Relaxed structures from a DFT study of an O vacancy near the interface of amorphous Al2O3 on amorphous InGaZnO4

They can include metastable forms and reference structures, such as a clean host or a free molecule. Learned potentials proposed many of the starting structures, and made any amorphous part.

A periodic cell (Al52Ga20In20O157Zn20, charge +2), relaxed in r2SCAN:
269
Lattice="11 0 0 0 11 0 0 0 25.6374" pbc="T T T"
Ga 8.297 3.746 0.281
O 7.604 9.45 0.271
O 0.273 9.905 0.277
Zn 6.925 0.234 0.503
In 2.595 3.943 0.492
Zn 3.588 0.539 0.574
O 5.702 7.226 0.793
Ga 5.71 5.307 1.096
O 8.932 5.308 1.129
In 10.916 6.105 1.107
In 9.431 9.031 1.133
O 5.931 3.231 1.218
In 3.524 7.469 1.167
O 1.356 7.678 1.175
O 3.859 5.361 1.381
O 3.389 9.775 1.446
O 3.115 2.177 1.594
O 9.108 2.63 1.567
Zn 0.023 2.882 1.648
O 0.426 0.967 1.75
Zn 1.538 9.619 1.823
O 5.769 0.289 2.107
O 0.893 4.498 2.224
Ga 5.923 2.029 2.555
O 9.768 7.445 2.637
O 8.866 10.475 2.635
O 6.395 5.555 2.932
Zn 8.482 5.848 2.989
Ga 10.436 0.245 3.087
In 4.5 9.947 3.201
O 4.131 7.818 3.276
Ga 2.933 1.908 3.373
Zn 8.684 3.008 3.351
O 0.525 9.647 3.479
O 7.271 1.881 3.841
O 4.691 2.505 3.888
Zn 5.062 4.543 3.979
Ga 1.441 4.807 3.966
O 1.38 6.723 3.969
Ga 10.974 7.91 4.007
O 3.006 0.188 4.075
In 6.038 7.337 4.237
O 6.195 9.383 4.241
O 1.699 2.842 4.308
O 9.253 4.505 4.278
In 7.648 10.821 4.405
O 3.284 4.925 4.582
Zn 3.136 6.926 4.74
O 10.604 0.997 4.753
Zn 1.325 10.78 4.912
O 7.806 6.837 5.208
Ga 5.65 2.182 5.552
Zn 0.052 2.737 5.631
O 6.153 4.006 5.601
O 0.78 4.663 5.798
O 10.72 7.981 5.801
O 4.732 6.89 5.885
O 8.853 10.034 5.906
O 6.578 0.717 6.032
In 8.277 4.909 6.039
In 2.708 3.657 6.249
O 4.066 1.945 6.569
Zn 0.346 6.315 6.672
In 8.756 8.113 6.733
O 1.098 10.506 6.791
In 9.991 0.319 7.09
O 9.658 2.454 7.08
Zn 2.825 0.503 7.229
O 1.421 2.261 7.168
Zn 5.581 4.9 7.283
O 9.478 6.135 7.399
O 1.845 7.339 7.574
In 4.775 7.846 7.674
O 4.266 9.931 7.666
Ga 0.95 8.946 7.765
In 6.339 10.764 7.847
O 3.847 4.206 7.896
O 7.446 4.373 7.893
O 6.889 8.626 7.91
O 10.183 8.816 8.431
O 8.359 0.275 8.499
Ga 4.278 2.502 8.548
O 6.007 1.841 8.619
In 8.051 2.481 8.558
In 0.267 2.946 8.774
O 5.499 6.126 8.776
Zn 8.672 5.439 9.057
O 3.315 0.929 9.159
O 10.891 0.867 9.221
O 1.939 9.455 9.37
Zn 2.005 7.304 9.528
O 9.518 3.755 9.666
Ga 3.875 10.025 9.666
O 4.491 8.219 9.803
Zn 1.554 0.296 10.003
O 1.642 3.841 10.008
O 5.816 10.468 10.016
Ga 4.552 5.257 10.112
Ga 9.95 7.917 10.063
In 6.634 8.438 10.054
O 8.258 7.03 10.2
O 4.47 3.369 10.316
O 0.292 6.758 10.368
In 9.314 0.205 10.459
Zn 5.989 1.42 10.613
O 7.902 1.783 10.663
O 3.034 6.253 10.717
Ga 2.844 2.962 11.19
O 9.588 9.311 11.251
O 2.026 1.368 11.521
In 1.155 5.243 11.62
In 9.156 3.021 11.745
O 5.429 5.95 11.706
Ga 4.249 7.557 11.691
O 3.438 9.66 11.702
Zn 7.482 6.35 12.034
O 5.946 8.506 12.124
O 10.055 0.958 12.345
O 5.153 1.314 12.316
O 0.019 3.534 12.353
O 8.216 4.693 12.474
Zn 5.052 10.405 12.545
O 2.812 4.145 12.581
Ga 0.821 1.305 12.882
Ga 9.8 8.971 13.091
Ga 2.313 9.208 13.18
Zn 4.398 4.918 13.278
O 3.336 7.521 13.286
O 8.321 7.79 13.257
O 0.558 8.326 13.305
O 0.415 5.643 13.565
Ga 5.994 2.094 13.706
O 7.872 2.24 13.751
O 1.496 10.808 13.772
O 5.929 3.912 13.919
Ga 6.743 8.508 13.879
Al 0.022 4.009 14.142
Al 7.764 4.151 14.092
O 6.316 10.282 14.121
O 0.581 2.272 14.409
Al 0.609 7.035 14.546
O 9.518 10.034 14.566
In 9.373 1.15 14.845
O 9.387 3.873 14.925
O 7.445 5.679 15.034
O 3.113 9.316 14.988
O 4.137 5.758 15.183
Al 3.651 7.586 15.185
O 5.712 7.681 15.239
O 5.382 1.54 15.394
O 1.999 6.819 15.548
Al 1.923 10.515 15.512
O 10.218 7.332 15.582
Al 6.224 0.015 15.731
O 3.061 3.422 15.733
Al 5.797 5.79 15.807
O 0.725 4.3 15.896
Al 2.47 5.098 15.967
Al 8.663 6.564 16.019
Al 1.373 2.55 16.073
Al 9.832 9.066 16.085
O 7.875 0.388 16.261
O 2.229 1.037 16.262
O 8.164 8.314 16.308
O 0.489 9.751 16.305
Al 4.58 2.83 16.389
O 10.474 1.944 16.605
Al 9.697 3.609 16.738
O 5.704 4.196 16.733
O 5.536 9.81 16.801
Al 6.508 8.274 16.951
O 8.905 5.235 17.2
O 3.927 7.722 17.231
O 8.005 2.909 17.294
O 6.617 6.447 17.383
Al 7.215 4.455 17.634
O 2.75 10.241 17.699
Al 7.888 1.239 17.817
O 2.485 5.283 17.75
Al 4.182 9.353 17.833
O 4.279 2.014 17.905
O 1.537 2.655 18.014
Al 1.01 9.665 18.015
Al 2.63 1.109 18.114
Al 2.721 6.931 18.293
O 10.319 3.606 18.501
O 1.365 8.023 18.502
O 10.164 9.171 18.452
O 6.458 0.598 18.632
Al 10.869 1.855 18.619
Al 1.166 4.374 18.63
O 6.741 8.562 18.719
O 0.859 0.265 18.799
O 9.298 0.898 18.806
O 0.131 5.825 18.872
Al 9.46 5.139 19.206
Al 7.202 6.857 19.175
Al 10.705 7.52 19.239
O 7.451 4.845 19.345
O 8.948 6.924 19.324
Al 5.102 1.597 19.453
O 4.544 9.4 19.63
Al 9.47 10.345 19.624
Al 6.367 10.038 19.786
O 3.326 0.971 19.866
O 3.438 6.793 19.912
O 1.897 4.288 20.317
O 0.453 1.968 20.419
O 5.98 2.883 20.433
O 5.939 6.47 20.379
O 7.988 10.205 20.492
Al 0.964 0.243 20.689
Al 4.819 7.831 20.747
Al 6.147 4.699 20.798
O 2.081 9.807 20.846
O 5.562 0.433 20.868
O 9.768 4.787 20.929
Al 3.75 10.561 20.907
Al 2.941 5.537 21.047
O 0.116 7.552 20.973
O 10.448 10.381 21.05
Al 1.303 3.046 21.454
O 6.164 8.861 21.483
O 4.371 4.655 21.652
Al 6.596 1.736 21.796
Al 0.036 5.859 21.794
Al 1.668 8.218 21.771
O 3.596 8.211 22.044
O 1.796 6.309 22.147
Al 7.595 9.656 22.121
O 8.277 2.389 22.228
O 7.198 4.907 22.306
Al 8.89 4.243 22.379
O 0.983 0.512 22.506
O 2.691 2.504 22.503
O 0.406 3.988 22.619
O 3.855 10.956 22.723
Al 10.61 10.261 22.847
Al 4.139 3.431 22.916
O 6.997 0.145 22.997
O 9.052 9.101 22.985
O 5.631 2.498 23.102
O 9.78 5.989 23.088
Al 2.457 0.882 23.279
O 0.765 8.887 23.288
Al 6.584 5.777 23.725
O 5.028 6.454 23.735
Al 4.122 7.907 23.681
Al 5.345 10.817 23.676
Al 8.711 1.735 23.834
Al 9.256 7.497 23.776
O 9.999 0.54 24.18
O 9.32 3.565 24.209
O 7.574 7.175 24.248
Al 0.117 3.91 24.316
O 5.349 9.139 24.286
O 4.074 3.509 24.697
O 2.804 8.008 24.815
O 2.13 0.525 24.934
Al 5.73 2.683 24.993
Al 1.037 8.398 25.024
O 5.199 0.853 25.123
O 6.687 4.614 25.108
O 7.513 1.971 25.151
O 1.012 5.12 25.218
O 10.253 7.663 25.252
Al 6.532 8.218 25.252
O 0.585 2.567 25.359
Al 0.436 0.731 25.493

A periodic cell (Al52Ga20In20O157Zn20, charge +2), relaxed in r2SCAN:
269
Lattice="11 0 0 0 11 0 0 0 25.6374" pbc="T T T"
O 7.58 9.451 0.237
Ga 8.264 3.702 0.275
O 0.257 9.893 0.252
Zn 6.915 0.243 0.449
Zn 3.602 0.512 0.546
In 2.567 3.902 0.503
O 5.665 7.219 0.759
O 8.923 5.293 1.022
Ga 5.67 5.3 1.069
In 10.908 6.083 1.08
In 9.4 9.009 1.103
O 5.893 3.236 1.189
In 3.493 7.461 1.166
O 1.329 7.685 1.185
O 3.821 5.35 1.37
O 3.379 9.752 1.435
O 3.095 2.128 1.59
O 9.033 2.625 1.604
Zn 10.941 2.846 1.634
O 0.447 0.935 1.729
Zn 1.52 9.648 1.801
O 5.707 0.318 1.995
O 0.859 4.445 2.216
Ga 5.862 2.036 2.526
O 9.735 7.388 2.558
O 8.895 10.377 2.653
O 6.347 5.573 2.91
Zn 8.418 5.697 2.857
Ga 10.438 0.241 3.065
In 4.587 9.934 3.139
O 4.132 7.823 3.278
Ga 2.889 1.806 3.36
Zn 8.793 2.783 3.509
O 0.527 9.655 3.519
O 7.125 1.871 3.874
O 4.617 2.479 3.869
Zn 5.016 4.527 3.94
Ga 10.92 7.845 3.914
Ga 1.376 4.736 3.965
O 1.351 6.669 3.953
O 3.044 0.08 4.071
O 9.139 4.513 4.23
In 6.027 7.375 4.241
O 6.283 9.439 4.219
O 1.636 2.703 4.311
O 9.968 1.376 4.406
In 7.788 10.877 4.5
O 3.222 4.867 4.554
Zn 3.115 6.874 4.718
Zn 1.593 10.274 5.001
O 7.699 6.891 5.32
Ga 5.719 2.151 5.474
Zn 0.004 2.545 5.633
O 6.107 4.013 5.562
O 10.63 7.883 5.681
O 0.72 4.538 5.781
O 4.679 6.936 5.879
In 8.208 4.957 5.989
O 8.988 10.062 6
O 6.722 0.782 6.14
In 2.698 3.514 6.166
O 4.135 1.89 6.546
Zn 0.267 6.258 6.525
In 8.772 8.114 6.734
O 1.212 10.299 6.832
O 1.435 2.124 7.155
O 9.737 2.243 7.187
Zn 2.87 0.46 7.253
Zn 5.547 4.827 7.254
In 10.072 0.095 7.426
O 9.453 6.147 7.391
O 1.762 7.131 7.587
In 4.907 7.822 7.698
O 4.321 9.906 7.69
O 3.768 4.181 7.822
O 7.469 4.32 7.842
In 6.347 10.792 7.899
O 6.95 8.658 7.952
Ga 1.158 8.81 8.043
Ga 4.295 2.514 8.521
O 10.309 8.85 8.481
In 8.077 2.445 8.554
O 8.352 0.19 8.695
O 6.029 1.877 8.675
In 0.258 2.916 8.723
O 5.549 6.051 8.731
Zn 8.644 5.458 9.028
Zn 1.849 6.025 9.142
O 3.369 0.97 9.152
O 10.905 0.873 9.367
O 2.049 9.574 9.459
O 9.528 3.775 9.619
Ga 3.922 9.992 9.681
O 1.597 4.09 9.84
O 4.645 8.217 9.815
Zn 1.644 0.37 10.03
Ga 10.014 7.937 10.108
In 6.737 8.555 10.119
O 5.819 10.524 10.079
Ga 4.663 5.309 10.16
O 8.299 7.076 10.213
O 4.44 3.435 10.292
O 0.273 6.671 10.339
In 9.307 0.264 10.642
Zn 5.993 1.494 10.65
O 3.081 6.258 10.632
O 7.922 1.863 10.727
Ga 2.774 3.176 11.111
O 9.658 9.331 11.324
O 1.968 1.586 11.462
Ga 4.236 7.615 11.638
In 9.216 3.159 11.697
O 5.462 6.004 11.735
O 3.494 9.646 11.729
In 1.183 5.487 11.816
Zn 7.503 6.413 12.053
O 5.989 8.531 12.16
O 5.141 1.345 12.336
O 0.043 3.716 12.341
O 10.07 1.08 12.484
O 8.184 4.731 12.478
Zn 5.106 10.432 12.546
O 2.792 4.274 12.566
Ga 0.887 1.367 12.909
Ga 9.822 8.976 13.174
Ga 2.335 9.198 13.171
Zn 4.402 5.009 13.276
O 3.321 7.479 13.254
O 8.349 7.803 13.304
O 0.58 8.342 13.377
Ga 5.951 2.146 13.725
O 0.399 5.731 13.72
O 1.551 10.843 13.725
O 7.814 2.276 13.791
O 5.9 3.968 13.94
Ga 6.77 8.534 13.915
Al 7.759 4.163 14.093
O 6.345 10.31 14.134
Al 0.038 4.06 14.169
O 0.746 2.409 14.372
O 9.529 10.052 14.63
Al 0.604 7.122 14.698
In 9.319 1.167 14.819
O 9.401 3.867 14.902
O 7.46 5.69 15.042
O 3.132 9.321 14.959
O 4.131 5.775 15.2
Al 3.675 7.598 15.185
O 5.696 7.688 15.231
O 5.361 1.559 15.407
Al 1.948 10.54 15.477
O 2.028 6.863 15.626
Al 6.219 0.041 15.738
O 10.211 7.382 15.716
O 3.064 3.456 15.753
Al 5.804 5.782 15.794
O 0.707 4.326 15.974
Al 2.477 5.124 16
Al 1.397 2.572 16.07
Al 8.633 6.603 16.063
O 2.251 1.051 16.247
Al 9.814 9.12 16.215
O 7.867 0.4 16.27
O 8.115 8.356 16.289
O 0.537 9.757 16.27
Al 4.577 2.851 16.4
O 10.491 1.946 16.54
Al 9.729 3.623 16.714
O 5.709 4.206 16.739
O 5.524 9.832 16.794
Al 6.472 8.284 16.945
O 8.909 5.235 17.196
O 8.02 2.917 17.277
O 3.955 7.741 17.251
O 6.635 6.458 17.364
Al 7.228 4.454 17.625
O 2.77 10.261 17.697
Al 7.88 1.256 17.815
O 2.508 5.293 17.778
Al 4.196 9.373 17.848
O 4.276 2.034 17.911
O 1.538 2.651 18.01
Al 1.045 9.683 17.975
Al 2.64 1.122 18.105
Al 2.725 6.953 18.29
O 10.122 9.19 18.329
O 10.322 3.599 18.485
O 1.354 8.042 18.484
O 6.452 0.61 18.628
Al 10.873 1.856 18.608
Al 1.159 4.38 18.606
O 6.718 8.569 18.712
O 0.848 0.259 18.778
O 9.3 0.906 18.782
O 0.122 5.83 18.829
Al 9.455 5.144 19.178
Al 7.194 6.865 19.163
Al 10.702 7.519 19.196
O 7.45 4.859 19.333
O 8.944 6.943 19.288
Al 5.098 1.609 19.452
O 4.54 9.414 19.637
Al 9.466 10.346 19.58
Al 6.361 10.047 19.783
O 3.319 0.979 19.859
O 3.422 6.815 19.914
O 1.869 4.297 20.305
O 0.445 1.959 20.403
O 5.979 2.896 20.414
O 5.929 6.477 20.366
O 7.992 10.201 20.466
Al 0.959 0.235 20.667
Al 4.812 7.837 20.75
Al 6.138 4.706 20.786
O 2.077 9.804 20.82
O 5.561 0.447 20.861
O 9.763 4.796 20.899
O 0.114 7.553 20.931
Al 3.737 10.567 20.894
Al 2.923 5.541 21.03
O 10.449 10.353 21.005
Al 1.282 3.048 21.438
O 6.161 8.872 21.474
O 4.352 4.657 21.629
Al 1.662 8.217 21.748
Al 6.588 1.753 21.783
Al 0.024 5.866 21.768
O 3.584 8.217 22.039
O 1.778 6.311 22.133
Al 7.598 9.663 22.102
O 8.272 2.389 22.199
O 7.195 4.91 22.285
Al 8.891 4.247 22.36
O 0.97 0.501 22.481
O 2.671 2.505 22.483
O 0.377 3.979 22.605
O 3.839 10.958 22.697
Al 10.602 10.249 22.817
Al 4.114 3.439 22.9
O 6.994 0.147 22.979
O 9.048 9.094 22.959
O 5.619 2.525 23.076
O 9.765 5.989 23.058
Al 2.443 0.881 23.258
O 0.758 8.882 23.263
Al 5.333 10.807 23.64
Al 6.572 5.769 23.708
O 5.017 6.449 23.7
Al 4.097 7.895 23.676
Al 8.706 1.735 23.805
Al 9.239 7.49 23.757
O 9.988 0.531 24.149
O 9.305 3.552 24.188
O 7.557 7.172 24.23
Al 0.097 3.895 24.306
O 5.321 9.136 24.267
O 4.039 3.503 24.68
O 2.776 7.983 24.806
O 2.124 0.518 24.912
Al 5.705 2.692 24.963
Al 1.016 8.391 25.006
O 5.179 0.862 25.063
O 7.496 1.968 25.119
O 6.654 4.6 25.081
O 1.005 5.097 25.206
O 10.247 7.652 25.221
Al 6.506 8.214 25.227
O 0.555 2.55 25.352
Al 0.431 0.715 25.47

A periodic cell (Al52Ga20In20O157Zn20), relaxed in r2SCAN:
269
Lattice="11 0 0 0 11 0 0 0 25.6374" pbc="T T T"
Ga 8.308 3.787 0.333
O 7.583 9.493 0.255
O 0.297 9.93 0.257
In 2.574 3.945 0.529
Zn 6.966 0.292 0.574
Zn 3.551 0.595 0.617
O 5.689 7.227 0.721
Ga 5.696 5.321 1.101
O 8.947 5.355 1.145
In 3.541 7.496 1.118
O 1.379 7.731 1.145
In 9.432 9.103 1.079
O 5.865 3.254 1.178
In 10.938 6.149 1.187
O 3.839 5.389 1.347
O 3.382 9.821 1.459
O 9.109 2.668 1.589
O 3.095 2.186 1.668
Zn 0.015 2.886 1.678
O 0.464 0.968 1.777
Zn 1.516 9.653 1.85
O 0.943 4.483 2.213
O 5.904 0.337 2.251
O 8.932 10.569 2.541
Ga 5.879 2.151 2.582
O 9.688 7.547 2.55
O 6.359 5.577 2.895
Zn 8.445 5.845 3.023
Ga 10.507 0.265 3.177
O 4.18 7.809 3.192
In 4.502 9.975 3.208
Ga 2.893 1.928 3.471
Zn 8.916 2.866 3.5
O 0.55 9.701 3.568
O 1.139 6.761 3.728
O 7.234 2.064 3.818
O 4.633 2.642 3.889
Zn 4.972 4.689 4.017
Ga 1.443 4.909 3.972
Ga 10.777 7.98 3.984
O 3.03 0.198 4.125
In 7.508 10.933 4.163
O 9.342 4.536 4.282
In 6.011 7.324 4.309
O 6.139 9.386 4.298
O 1.751 3 4.386
O 10.171 1.474 4.516
Zn 2.826 7.328 4.506
O 3.239 5.289 4.628
O 7.932 6.873 4.975
Zn 1.932 9.831 5.089
Ga 5.693 2.385 5.529
O 6.162 4.187 5.539
O 8.844 10.072 5.536
Zn 0.119 2.977 5.629
O 10.648 8.064 5.781
O 6.557 0.842 5.908
O 0.846 4.885 5.854
In 8.242 4.963 5.976
O 5.146 6.865 6.177
In 2.783 4.01 6.371
In 9.887 0.531 6.553
O 4.112 2.283 6.577
In 8.677 8.214 6.596
O 0.943 10.646 6.66
Zn 0.245 6.464 6.758
In 3.726 8.257 6.821
O 9.718 2.624 7.032
Zn 2.688 0.893 7.084
O 1.462 2.505 7.164
O 4.129 10.355 7.233
Zn 5.625 5.389 7.403
O 9.369 6.258 7.396
In 6.351 10.783 7.646
O 1.646 7.587 7.671
O 7.395 4.404 7.811
O 7.065 8.795 7.796
Ga 0.797 9.246 7.899
O 3.983 4.471 8.015
O 8.428 0.401 8.131
In 8.065 2.525 8.505
Ga 4.384 2.677 8.545
O 6.051 1.839 8.627
O 10.094 9.027 8.613
In 0.219 3.024 8.794
O 4.157 8.269 8.936
Zn 8.504 5.485 9.046
O 3.308 1.123 9.081
Ga 3.85 10.161 9.14
O 5.918 6.067 9.302
O 1.945 9.722 9.336
O 10.947 1.035 9.414
Zn 2.244 7.549 9.581
In 6.255 8.113 9.608
O 9.414 3.774 9.656
O 5.656 10.336 9.772
O 1.661 3.877 10.004
In 9.337 10.911 9.991
Zn 1.637 0.484 10.089
Ga 9.966 7.88 10.132
O 8.296 7.05 10.223
O 4.511 3.385 10.373
Ga 4.683 5.249 10.374
O 0.463 6.902 10.402
Zn 6.086 1.212 10.53
O 8.038 1.482 10.58
O 3.199 6.386 10.771
Ga 2.854 2.988 11.182
O 9.744 9.353 11.294
In 1.173 5.301 11.601
O 2.141 1.381 11.672
In 9.151 2.836 11.73
O 3.372 9.334 11.814
O 5.419 5.901 12.043
Zn 7.511 6.28 11.964
Ga 4.213 7.486 11.984
O 5.883 8.461 11.956
O 5.206 1.192 12.217
O 10.928 3.658 12.264
O 8.095 4.532 12.394
Zn 4.985 10.3 12.372
O 2.821 4.213 12.527
O 10.097 1.042 12.733
Ga 0.914 1.256 13.023
Ga 9.786 8.937 13.097
O 8.296 7.743 13.219
Ga 2.277 9.11 13.309
Zn 4.327 4.871 13.446
O 0.536 8.274 13.412
O 3.241 7.346 13.512
O 0.582 5.6 13.645
Ga 5.917 2.014 13.664
O 7.773 2.172 13.739
Ga 6.681 8.431 13.76
O 1.525 10.748 13.892
O 5.853 3.815 14.018
Al 0.043 3.984 14.053
Al 7.727 4.054 14.052
O 6.243 10.186 14.055
O 0.964 2.495 14.336
Al 0.646 6.98 14.64
O 9.483 9.936 14.592
In 9.303 1.068 14.77
O 9.418 3.793 14.839
O 7.454 5.578 15.033
O 3.113 9.241 15.097
O 5.731 7.611 15.223
O 4.119 5.701 15.345
Al 3.638 7.515 15.323
O 5.308 1.445 15.362
O 10.205 7.24 15.605
Al 1.943 10.447 15.63
O 1.968 6.783 15.748
Al 6.179 10.929 15.658
O 3.066 3.407 15.823
Al 5.82 5.704 15.83
Al 8.641 6.494 16.034
Al 1.401 2.524 16.078
O 0.658 4.267 16.082
Al 2.444 5.055 16.083
Al 9.831 8.979 16.059
O 7.819 0.318 16.212
O 2.243 1.002 16.306
Al 4.597 2.767 16.395
O 8.185 8.248 16.356
O 0.469 9.675 16.366
O 10.524 1.875 16.48
Al 9.812 3.58 16.663
O 5.741 4.109 16.773
O 5.529 9.758 16.794
Al 6.512 8.228 16.931
O 8.067 2.816 17.241
O 8.921 5.154 17.189
O 3.956 7.674 17.293
O 6.639 6.401 17.371
Al 7.274 4.332 17.623
O 2.731 10.177 17.712
Al 7.893 1.158 17.767
Al 4.189 9.32 17.849
O 4.297 1.947 17.919
O 2.518 5.219 17.857
Al 2.635 1.067 18.14
O 1.536 2.591 18.059
Al 0.985 9.598 18.078
Al 2.727 6.887 18.331
O 10.312 3.526 18.498
O 6.481 0.546 18.645
Al 10.877 1.8 18.631
Al 1.146 4.317 18.637
O 1.37 7.963 18.562
O 10.181 9.108 18.555
O 6.742 8.517 18.714
O 0.861 0.218 18.831
O 9.313 0.823 18.757
O 0.113 5.764 18.886
Al 7.2 6.802 19.146
Al 9.454 5.062 19.211
O 7.465 4.757 19.334
O 8.938 6.85 19.335
Al 10.692 7.455 19.273
Al 5.118 1.536 19.466
O 4.55 9.362 19.639
Al 9.472 10.312 19.656
Al 6.378 9.988 19.789
O 3.333 0.917 19.886
O 3.449 6.76 19.948
O 1.865 4.263 20.348
O 0.437 1.936 20.444
O 5.945 6.41 20.352
O 5.988 2.825 20.455
O 7.986 10.186 20.515
Al 0.964 0.218 20.713
Al 4.836 7.782 20.748
Al 6.153 4.646 20.791
O 5.564 0.377 20.879
O 9.775 4.73 20.945
O 2.067 9.779 20.858
Al 3.754 10.503 20.937
O 0.107 7.5 21.003
Al 2.939 5.494 21.058
O 10.437 10.382 21.087
Al 1.283 3.019 21.478
O 6.19 8.795 21.474
O 4.372 4.604 21.641
Al 6.595 1.687 21.826
Al 0.05 5.811 21.815
Al 1.664 8.192 21.781
O 3.609 8.24 22.026
Al 7.584 9.633 22.142
O 1.816 6.293 22.165
O 8.27 2.368 22.262
O 7.192 4.885 22.305
Al 8.879 4.227 22.397
O 0.988 0.499 22.527
O 2.689 2.485 22.5
O 0.425 3.988 22.654
O 3.858 10.948 22.751
Al 4.134 3.406 22.925
Al 10.606 10.263 22.877
O 6.971 0.119 23.007
O 9.052 9.101 23.005
O 5.617 2.457 23.123
O 9.773 5.97 23.09
Al 2.462 0.879 23.291
O 0.765 8.881 23.285
Al 6.587 5.779 23.72
O 5.027 6.443 23.651
Al 4.138 7.908 23.657
Al 5.336 10.828 23.729
Al 9.271 7.488 23.781
Al 8.73 1.766 23.88
O 10.004 0.555 24.204
O 9.321 3.573 24.226
O 7.575 7.186 24.228
O 5.353 9.133 24.271
Al 0.112 3.945 24.352
O 4.052 3.497 24.7
O 2.816 8.024 24.779
O 2.137 0.56 24.947
Al 5.721 2.685 25.012
Al 1.044 8.406 25.022
O 6.702 4.63 25.107
O 5.198 0.846 25.19
O 7.508 1.98 25.171
O 0.994 5.161 25.244
O 10.266 7.681 25.242
Al 6.548 8.239 25.239
O 0.592 2.591 25.376
Al 0.449 0.756 25.527
